Relaxed structures from a DFT study of one Pt atom on free-standing monolayer h-BN with a four-atom hole (one N and its three neighbours)

They can include metastable forms and reference structures, such as a clean host or a free molecule. Learned potentials proposed many of the starting structures, and made any amorphous part.

A slab (B33N35Pt), relaxed in r2SCAN+rVV10:
69
Lattice="14.9964 0 0 -7.4982 12.9873 0 0 0 14" pbc="T T F"
N 1.222 2.293 6.574
N 12.397 0.025 6.688
B 2.483 2.889 6.828
N 9.963 0.028 6.916
B 11.21 0.772 6.906
B -0.029 2.841 6.903
N 2.494 4.346 6.894
N 3.748 10.866 6.927
B 2.492 11.572 6.929
B 5.009 11.603 6.925
N 7.464 0.013 7.023
B 8.708 0.744 6.988
N 3.703 2.145 6.975
N 6.208 2.171 7.047
N 8.708 2.184 7.042
N 11.2 2.193 7.046
B 4.955 2.883 7.011
N -0.016 4.319 6.999
N 4.978 4.337 6.999
B 1.242 5.05 6.961
B 3.742 5.074 6.959
N 1.254 6.498 7.006
N 3.757 6.525 6.987
B 2.504 7.234 6.988
B 5.006 7.264 7.038
N 2.513 8.682 6.982
N 5.025 8.722 7.036
B 1.26 9.393 7.012
B 3.764 9.418 6.974
N 1.254 10.839 6.987
B 0.004 11.556 7.039
B 3.639 0.695 7.076
B 6.198 0.727 7.056
B 7.457 2.901 7.065
B 9.954 2.909 7.087
B 12.458 2.877 7.111
N 7.471 4.346 7.103
B -1.257 5.04 7.105
B 6.225 5.069 7.065
N -1.239 6.482 7.133
N 6.241 6.521 7.087
B 0.008 7.214 7.073
N 0.017 8.659 7.078
B 6.282 9.476 7.109
N -1.224 10.822 7.125
N 6.261 10.939 7.063
Pt 7.777 12.229 7.103
N -2.555 12.985 7.108
N 13.713 2.217 7.186
N 9.97 4.345 7.168
N 12.483 4.328 7.161
B 11.232 5.048 7.195
B 8.722 5.068 7.163
N -3.745 6.486 7.239
N 8.736 6.512 7.214
B -2.485 7.198 7.21
B 7.489 7.243 7.168
N -2.466 8.635 7.241
N 7.501 8.697 7.2
B -1.229 9.376 7.152
B -2.466 11.541 7.187
N -5.103 12.906 7.174
B 10.003 7.208 7.268
N -4.97 8.641 7.336
B -3.708 9.349 7.316
B 8.768 9.36 7.321
N -3.659 10.781 7.325
B -4.881 11.494 7.333
N -6.083 10.76 7.426

A slab (B33N35Pt, net moment 2 μB), relaxed in r2SCAN+rVV10:
69
Lattice="14.9964 0 0 -7.4982 12.9873 0 0 0 14" pbc="T T F"
N 4.981 0 6.848
N 7.497 0.001 6.839
N 10.013 0 6.849
B 6.239 0.72 6.842
B 8.756 0.72 6.842
N 6.248 2.163 6.845
N 8.746 2.163 6.845
B 3.692 0.712 6.867
B 11.302 0.711 6.868
N 3.755 2.156 6.891
N 11.239 2.156 6.889
B 4.996 2.878 6.875
B 7.497 2.883 6.853
B 9.998 2.878 6.874
N 5.001 4.328 6.902
N 7.497 4.33 6.876
N 9.993 4.328 6.899
B 3.751 5.049 6.938
B 6.248 5.049 6.896
B 8.746 5.049 6.895
B 11.243 5.049 6.934
N 3.751 6.495 6.932
N 6.249 6.5 6.913
N 8.745 6.5 6.912
N 11.243 6.495 6.93
B -2.497 7.207 6.932
B -0.001 7.208 6.942
B 2.494 7.207 6.934
B 4.996 7.216 6.922
B 7.497 7.22 6.917
B 9.998 7.216 6.92
N -2.494 8.649 6.909
N 2.491 8.649 6.911
N -5 8.667 6.919
N -0.001 8.651 6.909
N 4.997 8.666 6.921
N 7.497 8.675 6.926
B -3.732 9.378 6.905
B -1.245 9.376 6.894
B 1.242 9.376 6.895
B 3.729 9.378 6.907
B 6.247 9.385 6.925
B 8.747 9.386 6.924
N -6.161 10.833 6.922
N -3.704 10.808 6.887
N -1.24 10.819 6.866
N 1.237 10.818 6.867
N 3.7 10.807 6.889
N 6.157 10.832 6.923
B -2.48 11.545 6.864
B -0.001 11.546 6.855
B 2.477 11.545 6.866
B -4.924 11.562 6.893
B 4.92 11.561 6.894
Pt 7.494 12.171 6.922
N -5.049 12.966 6.866
N 5.048 12.964 6.869
B 2.517 2.872 6.994
B 12.477 2.872 6.987
N -0.001 4.327 7.03
N 2.506 4.331 6.98
N 12.489 4.331 6.975
B -1.25 5.039 6.993
B 1.248 5.039 6.995
N -1.25 6.487 6.956
N 1.248 6.487 6.957
N -1.269 2.255 7.147
B 0 2.847 7.092
N 1.268 2.254 7.161

A slab (B33N35Pt), relaxed in r2SCAN+rVV10:
69
Lattice="14.9964 0 0 -7.4982 12.9873 0 0 0 14" pbc="T T F"
N -6.184 10.785 6.713
B 9.968 7.228 6.949
N 9.972 8.664 6.916
B 8.711 9.394 6.869
Pt 14.264 0.414 7.018
B 11.221 0.733 7.038
N 1.17 2.143 6.999
N -1.226 2.248 7.004
N 8.725 2.178 7.047
N 11.234 2.17 7.024
B 2.436 2.857 7.029
B 7.467 2.902 7.048
B 9.971 2.9 7.024
B 12.473 2.898 7.008
B 0.018 2.961 6.995
N 2.462 4.327 7.013
N 4.968 4.344 7.03
N 7.47 4.344 7.022
N 9.973 4.34 7.001
N 12.476 4.339 6.994
N -0.019 4.392 6.989
B -1.272 5.083 6.989
B 1.232 5.082 7
B 3.715 5.058 7.021
B 6.217 5.067 7.02
B 8.717 5.067 6.996
B 11.221 5.066 6.988
N -1.282 6.519 6.989
N 1.225 6.519 7.007
N 3.723 6.508 7.019
N 6.22 6.512 7.006
N 8.717 6.507 6.965
N 11.22 6.504 6.971
B -2.532 7.237 6.98
B -0.028 7.236 7.005
B 2.473 7.229 7.021
B 4.974 7.24 7.016
B 7.466 7.239 6.976
N -2.532 8.676 6.988
N -0.034 8.675 7.022
N 2.463 8.664 7.036
N 4.981 8.691 7.022
N 7.463 8.681 6.953
B -3.785 9.399 6.965
B -1.283 9.397 7.021
B 1.215 9.39 7.04
B 3.71 9.376 7.039
B 6.241 9.451 7.002
N -3.778 10.837 7.011
N 6.225 10.904 7.033
B 4.937 11.487 7.042
B -5.062 11.579 7.003
N 4.932 12.92 7.037
N 4.978 0.017 7.112
N 7.472 0.016 7.073
N 9.975 0.009 7.053
B 3.715 0.745 7.149
B 6.22 0.738 7.089
B 8.718 0.734 7.059
N 3.712 2.182 7.074
N 6.22 2.182 7.074
B 4.961 2.9 7.058
N -1.284 10.838 7.051
N 1.208 10.834 7.056
N 3.681 10.804 7.051
B 2.456 11.544 7.056
B -2.536 11.563 7.065
B -0.038 11.558 7.063
N -4.939 12.948 7.287

A slab (B33N35Pt, net moment 2 μB), relaxed in r2SCAN+rVV10:
69
Lattice="14.9964 0 0 -7.4982 12.9873 0 0 0 14" pbc="T T F"
N -1.25 2.265 6.743
N 11.244 2.158 6.946
B 12.486 2.875 6.875
N 12.491 4.334 6.912
B 11.244 5.05 6.939
N 4.979 0.002 6.991
N 7.497 0.003 6.995
N 10.014 0.003 6.999
B 3.688 0.713 7.005
B 6.238 0.722 6.997
B 8.756 0.722 6.994
B 11.305 0.713 6.987
N 3.749 2.158 7.047
N 6.246 2.165 7.004
N 8.747 2.165 6.987
B -0.001 2.854 6.999
B 4.993 2.879 7.029
B 7.497 2.884 6.996
B 10.001 2.88 6.964
N -0.001 4.333 6.998
N 5 4.329 7.04
N 7.497 4.331 6.996
N 9.994 4.329 6.953
B -1.25 5.044 6.955
B 1.248 5.044 7.041
B 6.247 5.049 7.017
B 8.747 5.049 6.976
N -1.25 6.491 6.971
N 1.248 6.491 7.023
N 3.751 6.497 7.037
N 6.249 6.501 7.014
N 8.746 6.501 6.981
N 11.244 6.497 6.957
B -2.497 7.21 6.965
B -0.001 7.212 6.997
B 2.495 7.21 7.029
B 4.996 7.217 7.022
B 7.497 7.22 6.997
B 9.998 7.217 6.972
N -5 8.668 6.979
N -2.493 8.652 6.973
N -0.001 8.654 6.996
N 2.491 8.652 7.019
N 4.998 8.668 7.015
N 7.497 8.676 6.998
B -3.731 9.38 6.975
B -1.245 9.38 6.984
B 1.243 9.38 7.008
B 3.729 9.38 7.017
B 6.247 9.385 7.006
B 8.748 9.384 6.989
N -6.159 10.832 6.99
N -3.703 10.809 6.978
N -1.239 10.822 6.985
N 1.237 10.822 7.005
N 3.701 10.81 7.013
N 6.158 10.834 7.006
B -2.48 11.548 6.982
B -0.001 11.549 6.995
B 2.478 11.548 7.008
B -4.922 11.563 6.981
B 4.92 11.563 7.012
Pt 7.499 12.17 6.999
N -5.053 12.965 6.975
N 5.05 12.966 7.018
B 2.509 2.875 7.12
N 2.504 4.334 7.083
B 3.75 5.051 7.055
N 1.248 2.266 7.257

A slab (B33N35Pt), relaxed in r2SCAN+rVV10:
69
Lattice="14.9964 0 0 -7.4982 12.9873 0 0 0 14" pbc="T T F"
N -6.07 10.751 6.568
B 10.015 7.2 6.73
N -4.959 8.634 6.663
B -3.697 9.341 6.688
B 8.779 9.352 6.673
N -3.648 10.773 6.683
B -4.869 11.486 6.67
N -1.271 2.21 6.806
N 9.981 4.338 6.825
N 12.494 4.321 6.836
B 11.243 5.041 6.802
B 8.733 5.061 6.829
N -3.733 6.478 6.762
N 8.747 6.504 6.78
B -2.474 7.191 6.792
B 7.5 7.236 6.823
N -2.455 8.628 6.763
N 7.512 8.69 6.79
B -2.455 11.534 6.815
N -5.095 12.897 6.826
B 3.647 0.687 6.923
B 6.208 0.72 6.938
N 6.218 2.164 6.945
N 8.719 2.177 6.95
N 11.212 2.186 6.944
B 7.468 2.894 6.926
B 9.966 2.901 6.904
B 12.47 2.87 6.881
N 7.482 4.339 6.888
B -1.247 5.033 6.894
B 6.236 5.062 6.925
N -1.228 6.475 6.868
N 6.252 6.515 6.902
B 0.019 7.208 6.926
N 0.028 8.653 6.923
B -1.218 9.369 6.851
B 6.293 9.47 6.884
N -1.213 10.815 6.877
N 6.272 10.932 6.938
Pt 7.789 12.219 6.891
N -2.545 12.978 6.888
N 7.474 0.006 6.973
B 8.719 0.737 7.007
N 3.713 2.138 7.023
B 4.965 2.876 6.981
N -0.005 4.313 6.998
N 4.988 4.33 6.991
B 1.253 5.044 7.035
B 3.753 5.068 7.032
N 1.265 6.492 6.989
N 3.768 6.519 7.003
B 2.515 7.228 7.005
B 5.017 7.258 6.951
N 2.524 8.676 7.013
N 5.036 8.715 6.953
B 1.271 9.387 6.986
B 3.775 9.412 7.018
N 1.265 10.833 7.011
B 0.015 11.549 6.96
N 9.975 0.021 7.08
B 11.222 0.764 7.089
B -0.019 2.835 7.093
N 2.505 4.341 7.099
N 3.76 10.86 7.066
B 2.503 11.566 7.067
B 5.02 11.598 7.073
B 2.494 2.884 7.17
N 12.412 0.021 7.315
N 1.233 2.294 7.432
